Relaxed structures from a DFT study of interstitial Ni at the Ga core of the 30° Shockley partial in GaAs (F-43m)

They can include metastable forms and reference structures, such as a clean host or a free molecule. Learned potentials proposed many of the starting structures, and made any amorphous part.

The defect in the dipole's cell (As288Ga288Ni, charge -2), relaxed in r2SCAN:
577
Lattice="21.4436 -19.6645 0.9696 20.3312 19.6645 -0.8532 0 0 16.0337" pbc="T T T"
As 12.495 9.405 -0.364
Ga 28.729 10.24 -0.28
As 17.194 6.128 -0.189
As 24.153 6.126 -0.153
Ga 19.512 6.941 -0.154
Ga 26.459 6.945 -0.204
As 19.491 9.395 -0.162
As 26.431 9.395 -0.204
Ga 14.829 10.211 -0.233
Ga 21.808 10.213 -0.154
As 14.857 12.672 -0.201
Ga 24.216 3.674 -0.104
As 21.815 12.667 -0.114
Ga 17.189 13.489 -0.124
Ga 24.128 13.491 -0.14
As 24.16 15.944 -0.062
Ga 15.155 0.392 0.034
As 17.25 15.945 -0.034
Ga 19.581 16.778 -0.008
As 12.893 -0.437 0.064
Ga 26.856 -2.852 0.227
As 31.577 -3.57 0.302
Ga 12.952 -2.891 0.265
Ga 10.731 -6.252 0.474
Ga 31.634 -6.062 0.507
As 10.717 -3.846 0.476
As 8.399 -6.994 0.609
Ga 6.133 -2.871 0.746
Ga 34.095 -2.822 0.892
As 6.214 -0.409 0.936
Ga 3.958 0.421 0.983
As 41.194 -0.423 1.117
Ga 38.913 0.416 1.174
As 4.227 2.877 1.216
Ni 32.206 -1.458 1.283
As 34.276 -0.348 1.307
Ga 6.595 3.667 1.291
As 6.642 6.135 1.377
Ga 34.491 3.738 1.508
As 34.53 6.182 1.54
Ga 8.987 6.926 1.547
Ga 11.329 10.254 1.611
As 11.414 2.794 1.673
As 32.191 2.984 1.669
As 13.686 6.122 1.714
Ga 29.91 7.003 1.674
As 29.895 9.439 1.698
Ga 13.727 3.658 1.784
Ga 27.678 3.681 1.846
As 27.624 6.137 1.791
Ga 16.012 6.939 1.8
As 16.001 9.398 1.785
As 22.964 9.392 1.846
Ga 18.326 10.212 1.84
Ga 25.274 10.21 1.809
As 25.269 12.657 1.847
As 30.022 -0.44 1.902
As 18.432 2.855 1.898
As 25.381 2.858 1.905
Ga 20.741 3.671 1.911
As 20.68 6.124 1.858
Ga 22.991 6.94 1.851
As 18.343 12.669 1.881
Ga 20.664 13.49 1.9
As 9.515 -0.612 1.954
As 23.222 -0.419 2.041
Ga 11.703 0.359 2.046
Ga 18.576 0.404 2.043
Ga 25.521 0.405 2.001
As 20.714 15.945 1.986
Ga 23.033 16.78 1.967
As 16.288 -0.419 2.073
As 18.725 -16.784 2.216
Ga 21.041 -15.958 2.185
As 21.041 -3.685 2.183
Ga 16.399 -2.87 2.199
Ga 23.351 -2.87 2.186
As 21.108 -13.502 2.256
Ga 16.5 -12.669 2.314
Ga 23.43 -12.686 2.268
As 16.504 -10.219 2.335
As 23.451 -10.228 2.291
Ga 18.813 -9.405 2.291
Ga 25.776 -9.416 2.335
As 18.79 -6.953 2.269
As 25.767 -6.959 2.305
Ga 14.157 -6.15 2.337
Ga 21.1 -6.138 2.254
As 14.109 -3.701 2.274
As 28.05 -3.68 2.279
Ga 30.386 -2.886 2.332
Ga 28.092 -6.136 2.374
Ga 32.166 0.671 2.44
As 30.45 -10.257 2.477
Ga 11.883 -9.44 2.459
As 11.87 -7.007 2.479
As 32.801 -6.929 2.546
Ga 9.556 -2.965 2.464
Ga 7.242 -6.186 2.632
As 7.254 -3.752 2.701
Ga 35.15 -6.162 2.772
As 35.228 -3.711 2.876
Ga 7.534 0.384 2.933
Ga 37.564 -2.887 2.96
As 2.822 -0.42 2.977
Ga 0.545 0.419 3.038
As 37.77 -0.429 3.165
Ga 35.499 0.408 3.318
As 7.788 2.832 3.3
As 35.621 2.883 3.481
Ga 10.165 3.587 3.601
As 10.163 6.076 3.584
Ga 33.383 6.996 3.562
As 12.495 9.406 3.646
Ga 31.089 3.852 3.683
As 31.054 6.265 3.681
Ga 12.49 6.928 3.691
Ga 28.74 10.233 3.725
As 14.93 2.847 3.829
As 28.85 2.857 3.832
As 17.191 6.125 3.82
Ga 26.465 6.953 3.8
As 19.491 9.394 3.846
As 26.435 9.402 3.802
Ga 14.829 10.212 3.78
As 14.856 12.673 3.819
As 21.915 2.854 3.926
Ga 17.246 3.669 3.882
Ga 24.216 3.673 3.903
As 24.159 6.127 3.853
Ga 19.509 6.939 3.855
Ga 21.808 10.213 3.854
As 21.819 12.668 3.893
Ga 17.186 13.489 3.89
Ga 24.133 13.493 3.868
As 24.175 15.947 3.944
As 26.649 -0.418 4.04
Ga 22.053 0.402 4.032
Ga 28.949 0.373 3.973
As 17.25 15.945 3.992
Ga 19.577 16.777 4.011
As 12.806 -0.441 4.109
As 19.76 -0.416 4.05
Ga 15.094 0.396 4.055
As 22.185 -16.783 4.181
Ga 17.587 -15.953 4.243
Ga 24.521 -15.959 4.195
As 17.571 -3.689 4.205
As 24.53 -3.691 4.213
Ga 19.87 -2.868 4.174
Ga 26.847 -2.864 4.244
As 17.645 -13.497 4.304
As 24.587 -13.501 4.274
Ga 19.956 -12.68 4.269
Ga 26.924 -12.695 4.34
As 19.969 -10.225 4.292
Ga 15.349 -9.405 4.349
Ga 22.286 -9.41 4.291
As 15.326 -6.959 4.332
As 22.268 -6.956 4.267
Ga 17.628 -6.138 4.273
Ga 24.587 -6.144 4.292
Ga 12.942 -2.89 4.276
As 13.05 -10.235 4.439
As 26.951 -10.229 4.353
As 29.297 -6.941 4.406
As 31.662 -3.617 4.414
Ga 29.286 -9.415 4.458
Ga 10.7 -6.17 4.485
Ga 31.631 -6.09 4.521
As 10.664 -3.727 4.491
As 8.396 -6.992 4.615
Ga 6.162 -2.893 4.748
Ga 34.036 -2.855 4.856
As 6.311 -0.431 4.902
Ga 32.238 0.666 4.907
Ga 4.029 0.413 4.97
As 41.158 -0.423 5.143
Ga 38.872 0.414 5.21
As 4.241 2.873 5.219
As 34.352 -0.437 5.303
Ga 6.602 3.67 5.293
As 6.645 6.136 5.381
Ga 34.511 3.768 5.5
As 32.225 2.995 5.646
As 34.536 6.203 5.55
Ga 8.99 6.921 5.557
Ga 11.33 10.243 5.628
As 11.394 2.797 5.681
As 13.681 6.115 5.725
Ga 29.905 7.011 5.712
As 29.893 9.445 5.72
Ga 13.72 3.648 5.798
Ga 27.672 3.683 5.818
As 27.62 6.139 5.796
Ga 16.008 6.933 5.81
As 16.002 9.392 5.794
Ga 18.326 10.208 5.848
Ga 25.274 10.208 5.818
As 18.435 2.856 5.906
As 25.376 2.858 5.911
Ga 20.743 3.671 5.919
As 20.681 6.124 5.865
Ga 22.993 6.939 5.856
As 22.964 9.391 5.853
As 18.347 12.664 5.888
As 25.267 12.655 5.858
Ga 20.668 13.488 5.907
As 30.239 -0.366 5.956
Ga 18.587 0.405 6.034
Ga 25.488 0.404 6.027
As 20.723 15.943 5.992
Ga 23.041 16.782 5.972
As 16.303 -0.42 6.055
As 23.199 -0.421 6.059
Ga 11.59 0.362 6.085
As 18.72 -16.786 6.231
Ga 21.038 -15.958 6.198
As 21.037 -3.686 6.194
Ga 16.401 -2.872 6.198
Ga 23.346 -2.872 6.194
As 21.106 -13.501 6.267
Ga 16.508 -12.66 6.322
Ga 23.429 -12.681 6.278
As 16.506 -10.213 6.345
As 23.453 -10.223 6.299
Ga 18.814 -9.402 6.301
Ga 25.78 -9.411 6.345
As 18.789 -6.951 6.281
As 25.775 -6.95 6.312
Ga 14.16 -6.152 6.34
Ga 21.098 -6.138 6.264
As 14.112 -3.704 6.275
As 28.071 -3.661 6.281
Ga 30.401 -2.802 6.322
Ga 28.103 -6.124 6.38
As 30.451 -10.263 6.489
Ga 11.882 -9.44 6.452
As 11.87 -7.008 6.453
As 32.795 -6.947 6.559
Ga 7.24 -6.192 6.645
Ga 9.539 -2.97 6.558
As 7.241 -3.759 6.729
Ga 35.133 -6.152 6.784
As 35.175 -3.691 6.885
Ga 37.527 -2.879 6.968
As 9.572 -0.604 7.009
As 2.85 -0.417 6.956
Ga 0.572 0.418 7.022
Ga 7.398 0.398 6.965
As 37.7 -0.418 7.207
Ga 35.408 0.444 7.348
As 7.765 2.834 7.31
As 35.599 2.902 7.49
Ga 10.156 3.576 7.619
As 10.158 6.068 7.598
Ga 33.374 6.995 7.574
Ga 31.08 3.739 7.682
As 31.069 6.188 7.683
Ga 12.487 6.922 7.703
As 12.496 9.399 7.658
Ga 28.729 10.24 7.736
As 14.939 2.843 7.837
As 28.81 2.887 7.834
As 17.194 6.127 7.829
Ga 26.459 6.945 7.809
As 26.431 9.395 7.811
Ga 14.829 10.211 7.785
As 14.856 12.673 7.819
Ga 28.986 0.442 7.908
As 21.913 2.853 7.935
Ga 17.248 3.672 7.889
Ga 24.216 3.675 7.91
As 24.153 6.127 7.862
Ga 19.512 6.94 7.863
As 19.492 9.395 7.855
Ga 21.809 10.212 7.863
As 21.816 12.666 7.903
Ga 17.188 13.486 7.893
Ga 24.129 13.491 7.877
As 26.69 -0.41 8.022
Ga 22.03 0.401 8.046
As 17.247 15.941 7.983
As 24.163 15.943 7.956
Ga 19.579 16.776 8.01
As 12.892 -0.437 8.08
As 19.737 -0.417 8.064
Ga 15.154 0.391 8.05
As 22.193 -16.784 8.186
Ga 24.528 -15.96 8.199
As 17.56 -3.687 8.214
As 24.535 -3.685 8.217
Ga 19.859 -2.868 8.182
Ga 26.854 -2.858 8.243
Ga 17.58 -15.957 8.254
As 17.64 -13.5 8.314
As 24.59 -13.501 8.278
Ga 19.953 -12.682 8.279
Ga 26.928 -12.698 8.347
As 19.97 -10.226 8.301
Ga 22.287 -9.41 8.3
As 15.317 -6.96 8.343
As 22.271 -6.954 8.275
Ga 17.62 -6.138 8.283
Ga 24.59 -6.14 8.298
Ga 12.952 -2.891 8.281
As 13.036 -10.228 8.45
As 26.952 -10.231 8.362
Ga 15.341 -9.408 8.359
As 29.293 -6.936 8.415
As 31.643 -3.59 8.412
Ga 29.285 -9.412 8.465
Ga 10.731 -6.251 8.491
Ga 31.623 -6.072 8.516
As 10.717 -3.845 8.493
As 8.4 -6.994 8.625
Ga 6.135 -2.871 8.763
Ga 34 -2.811 8.886
As 6.217 -0.408 8.953
Ga 3.961 0.42 8.998
As 41.199 -0.425 9.132
Ga 38.918 0.412 9.188
As 4.228 2.876 9.233
As 34.159 -0.368 9.306
Ga 6.596 3.666 9.308
As 6.642 6.134 9.394
Ga 34.489 3.748 9.531
As 34.528 6.188 9.559
Ga 8.987 6.924 9.565
Ga 11.328 10.251 9.633
As 11.415 2.794 9.691
As 32.188 2.997 9.693
As 13.687 6.12 9.733
Ga 29.907 7.006 9.693
As 29.893 9.442 9.717
Ga 13.728 3.657 9.802
As 27.621 6.14 9.806
Ga 16.012 6.938 9.818
As 16.002 9.398 9.802
Ga 25.274 10.21 9.825
As 18.432 2.855 9.915
As 25.378 2.859 9.919
Ga 20.74 3.67 9.927
Ga 27.674 3.686 9.859
As 20.681 6.124 9.875
Ga 22.992 6.94 9.867
As 22.965 9.391 9.863
Ga 18.326 10.212 9.857
As 18.343 12.668 9.897
As 25.27 12.657 9.863
Ga 20.665 13.489 9.917
As 9.514 -0.611 9.966
As 30.037 -0.406 9.96
Ga 25.508 0.407 10.013
As 20.714 15.944 10.003
Ga 23.034 16.779 9.984
As 16.288 -0.418 10.089
As 23.212 -0.419 10.053
Ga 11.701 0.359 10.064
Ga 18.575 0.404 10.059
As 18.727 -16.789 10.233
Ga 21.043 -15.959 10.202
As 21.033 -3.687 10.196
Ga 16.399 -2.87 10.216
Ga 23.34 -2.871 10.194
As 21.108 -13.503 10.273
Ga 16.5 -12.668 10.332
Ga 23.43 -12.686 10.285
As 23.451 -10.228 10.308
Ga 18.812 -9.405 10.307
As 18.789 -6.954 10.286
As 25.765 -6.957 10.32
Ga 21.098 -6.139 10.269
As 14.109 -3.701 10.291
As 28.043 -3.677 10.29
Ga 30.364 -2.82 10.328
As 16.503 -10.219 10.352
Ga 25.776 -9.416 10.352
Ga 14.156 -6.149 10.355
Ga 28.09 -6.134 10.39
Ga 32.163 0.656 10.39
As 30.45 -10.26 10.496
Ga 11.881 -9.437 10.478
As 11.869 -7.004 10.497
Ga 9.556 -2.962 10.481
As 32.792 -6.936 10.557
Ga 7.243 -6.186 10.649
As 7.256 -3.752 10.719
Ga 35.134 -6.152 10.78
As 35.183 -3.693 10.875
Ga 37.543 -2.892 10.967
As 2.826 -0.42 10.993
Ga 7.536 0.384 10.951
Ga 0.549 0.418 11.053
As 37.781 -0.438 11.176
Ga 35.501 0.363 11.272
As 7.789 2.832 11.318
As 35.615 2.852 11.484
Ga 10.166 3.587 11.619
As 10.163 6.076 11.602
Ga 33.379 6.997 11.581
Ga 31.081 3.852 11.706
As 31.05 6.266 11.699
Ga 12.491 6.929 11.71
As 12.495 9.407 11.665
Ga 28.739 10.234 11.744
As 14.931 2.846 11.847
As 28.836 2.868 11.849
As 17.192 6.125 11.837
Ga 26.463 6.956 11.816
As 26.434 9.404 11.819
Ga 14.827 10.218 11.793
As 14.85 12.681 11.827
As 21.913 2.854 11.942
Ga 17.247 3.668 11.899
Ga 24.214 3.674 11.919
As 24.158 6.127 11.869
Ga 19.511 6.939 11.872
As 19.492 9.394 11.863
Ga 21.809 10.213 11.871
As 21.819 12.668 11.91
Ga 17.183 13.489 11.905
Ga 24.134 13.492 11.884
Ga 22.049 0.402 12.048
Ga 28.899 0.389 11.977
As 17.238 15.944 12.001
As 24.175 15.946 11.961
Ga 19.569 16.776 12.022
As 12.806 -0.441 12.126
As 19.757 -0.417 12.067
As 26.616 -0.418 12.057
Ga 15.095 0.395 12.073
As 22.186 -16.784 12.197
Ga 24.522 -15.959 12.211
As 17.57 -3.689 12.222
As 24.509 -3.694 12.221
Ga 19.869 -2.869 12.191
Ga 26.816 -2.865 12.244
Ga 17.578 -15.965 12.255
As 17.641 -13.506 12.319
As 24.588 -13.5 12.29
Ga 19.952 -12.686 12.286
As 19.966 -10.229 12.309
Ga 22.283 -9.413 12.308
As 15.325 -6.959 12.349
As 22.264 -6.959 12.284
Ga 17.627 -6.139 12.29
Ga 24.582 -6.147 12.308
Ga 12.942 -2.889 12.294
Ga 26.925 -12.693 12.356
As 26.952 -10.228 12.37
Ga 15.348 -9.405 12.366
As 29.294 -6.935 12.421
As 31.639 -3.581 12.407
As 13.049 -10.235 12.457
Ga 29.286 -9.411 12.474
Ga 10.7 -6.168 12.504
Ga 31.622 -6.064 12.517
As 10.664 -3.725 12.509
As 8.396 -6.991 12.633
Ga 6.162 -2.893 12.764
Ga 34.017 -2.849 12.882
As 6.312 -0.431 12.919
Ga 32.24 0.65 12.873
Ga 4.03 0.414 12.988
As 41.163 -0.424 13.155
Ga 38.879 0.412 13.223
As 4.242 2.874 13.236
As 34.358 -0.436 13.293
Ga 6.603 3.671 13.309
As 6.646 6.138 13.397
Ga 34.509 3.752 13.506
As 34.536 6.191 13.562
Ga 8.99 6.924 13.573
Ga 11.326 10.257 13.64
As 11.394 2.796 13.697
As 32.224 2.974 13.654
As 13.681 6.115 13.742
Ga 29.905 7.012 13.731
As 29.893 9.445 13.739
Ga 13.72 3.648 13.815
Ga 27.665 3.694 13.835
As 27.617 6.147 13.814
Ga 16.008 6.935 13.825
As 16.001 9.395 13.807
Ga 25.274 10.208 13.836
As 30.22 -0.35 13.939
As 18.436 2.855 13.923
As 25.372 2.859 13.928
Ga 20.743 3.67 13.937
As 20.682 6.124 13.883
Ga 22.993 6.939 13.874
As 22.964 9.391 13.871
Ga 18.326 10.21 13.864
As 18.345 12.666 13.903
As 25.267 12.655 13.875
Ga 20.667 13.489 13.923
Ga 25.475 0.405 14.049
As 20.719 15.944 14.005
Ga 23.038 16.782 13.986
As 16.305 -0.421 14.073
As 23.19 -0.422 14.078
Ga 11.589 0.361 14.104
Ga 18.589 0.404 14.053
As 18.719 -16.788 14.243
Ga 21.037 -15.959 14.213
As 21.036 -3.688 14.212
Ga 16.402 -2.872 14.217
Ga 23.345 -2.873 14.213
As 21.105 -13.502 14.283
Ga 16.505 -12.665 14.337
Ga 23.428 -12.682 14.294
As 23.451 -10.225 14.316
Ga 18.813 -9.404 14.317
As 18.788 -6.953 14.298
As 25.771 -6.952 14.329
Ga 21.097 -6.14 14.281
As 14.114 -3.704 14.293
As 28.024 -3.664 14.274
Ga 30.327 -2.786 14.293
As 16.505 -10.217 14.361
Ga 25.778 -9.412 14.362
Ga 14.16 -6.152 14.358
Ga 28.097 -6.123 14.394
As 30.451 -10.26 14.505
Ga 11.882 -9.44 14.47
As 11.871 -7.008 14.471
As 32.788 -6.926 14.565
Ga 9.539 -2.969 14.576
Ga 7.24 -6.191 14.662
As 7.241 -3.758 14.746
Ga 35.131 -6.153 14.798
As 35.174 -3.695 14.898
Ga 37.528 -2.879 14.984
As 9.574 -0.603 15.038
As 2.848 -0.417 14.973
Ga 0.569 0.418 15.039
Ga 7.397 0.397 14.983
As 37.714 -0.419 15.216
Ga 35.424 0.438 15.323
As 7.764 2.834 15.327
As 35.604 2.898 15.498
Ga 10.155 3.577 15.635
As 10.158 6.07 15.613
Ga 33.378 6.988 15.588
Ga 31.083 3.73 15.69
As 31.072 6.18 15.698
Ga 12.486 6.927 15.717
As 28.807 2.897 15.845
Ga 28.988 0.457 15.895
As 14.939 2.844 15.854
Ga 17.248 3.673 15.906
As 26.693 -0.404 16.036
As 21.914 2.853 15.954
As 19.738 -0.417 16.084
Ga 22.032 0.4 16.069
As 22.191 -16.784 16.202
Ga 24.526 -15.96 16.215
As 17.562 -3.688 16.233
As 24.538 -3.683 16.238
Ga 19.863 -2.869 16.202
Ga 17.581 -15.956 16.267
As 17.641 -13.499 16.329
As 24.59 -13.501 16.295
Ga 19.954 -12.681 16.296
As 19.971 -10.225 16.318
Ga 22.287 -9.409 16.317
As 22.272 -6.953 16.292
Ga 17.62 -6.139 16.3
Ga 24.591 -6.139 16.317
Ga 26.928 -12.696 16.364
As 26.953 -10.229 16.378
Ga 15.341 -9.41 16.375
As 15.317 -6.961 16.36
As 29.298 -6.926 16.43
As 13.037 -10.234 16.465
Ga 29.286 -9.405 16.479
